Relaxed crystal structures

Ba2H3I (P-3m1), relaxed in r2SCAN:
{"group": "P-3m1", "cell": {"a": 4.511, "c": 8.095}, "sites": [["Ba", "2d", "1/3", "2/3", 0.184], ["H", "1a", 0, 0, 0], ["H", "2d", "1/3", "2/3", 0.8565], ["I", "1b", 0, 0, 0.5]]}

NaBa2H2I3 (I4/mmm), relaxed in r2SCAN:
{"group": "I4/mmm", "cell": {"a": 4.672, "c": 23.147}, "sites": [["Na", "2a", 0, 0, 0], ["I", "2b", 0, 0, 0.5], ["I", "4e", 0, 0, 0.1344], ["Ba", "4e", 0, 0, 0.3096], ["H", "4d", 0, 0.5, 0.25]]}

KBa2H2I3 (I4/mmm), relaxed in r2SCAN:
{"group": "I4/mmm", "cell": {"a": 4.779, "c": 24.181}, "sites": [["K", "2a", 0, 0, 0], ["I", "2b", 0, 0, 0.5], ["I", "4e", 0, 0, 0.1432], ["Ba", "4e", 0, 0, 0.3044], ["H", "4d", 0, 0.5, 0.25]]}

KBa2H2I3 (I4mm), relaxed in r2SCAN:
{"group": "I4mm", "cell": {"a": 4.761, "c": 24.594}, "sites": [["K", "2a", 0, 0, 0], ["I", "2a", 0, 0, 0.4706], ["I", "2a", 0, 0, 0.1438], ["I", "2a", 0, 0, 0.8583], ["Ba", "2a", 0, 0, 0.3143], ["Ba", "2a", 0, 0, 0.7055], ["H", "4b", 0, 0.5, 0.2557]]}

NaBa2H2I3 (Imm2), relaxed in r2SCAN:
{"group": "Imm2", "cell": {"a": 4.874, "b": 4.676, "c": 23.669}, "sites": [["Na", "2b", 0, 0.5, 0.0764], ["I", "2a", 0, 0, 0.5105], ["I", "2a", 0, 0, 0.1726], ["I", "2a", 0, 0, 0.9008], ["Ba", "2a", 0, 0, 0.359], ["Ba", "2a", 0, 0, 0.7462], ["H", "2b", 0, 0.5, 0.2933], ["H", "2b", 0, 0.5, 0.7936]]}

Ba3H2TeI2 (I4mm), relaxed in r2SCAN:
{"group": "I4mm", "cell": {"a": 4.798, "c": 24.339}, "sites": [["Ba", "2a", 0, 0, 0], ["Te", "2a", 0, 0, 0.4766], ["I", "2a", 0, 0, 0.1463], ["I", "2a", 0, 0, 0.8582], ["Ba", "2a", 0, 0, 0.3203], ["Ba", "2a", 0, 0, 0.7082], ["H", "4b", 0, 0.5, 0.2583]]}

CsBa2H2I3 (P4mm), relaxed in r2SCAN:
{"group": "P4mm", "cell": {"a": 4.762, "c": 12.654}, "sites": [["Cs", "1a", 0, 0, 0], ["I", "1b", 0.5, 0.5, 0.8752], ["I", "1b", 0.5, 0.5, 0.2408], ["I", "1a", 0, 0, 0.6721], ["Ba", "1a", 0, 0, 0.3799], ["Ba", "1b", 0.5, 0.5, 0.5905], ["H", "2c", 0.5, 0, 0.471]]}

BaHI (P4/nmm), relaxed in PBEsol:
{"group": "P4/nmm", "origin": 2, "cell": {"a": 4.668, "c": 7.543}, "sites": [["Ba", "2c", 0.25, 0.25, 0.1728], ["H", "2a", 0.75, 0.25, 0], ["I", "2c", 0.25, 0.25, 0.6609]]}
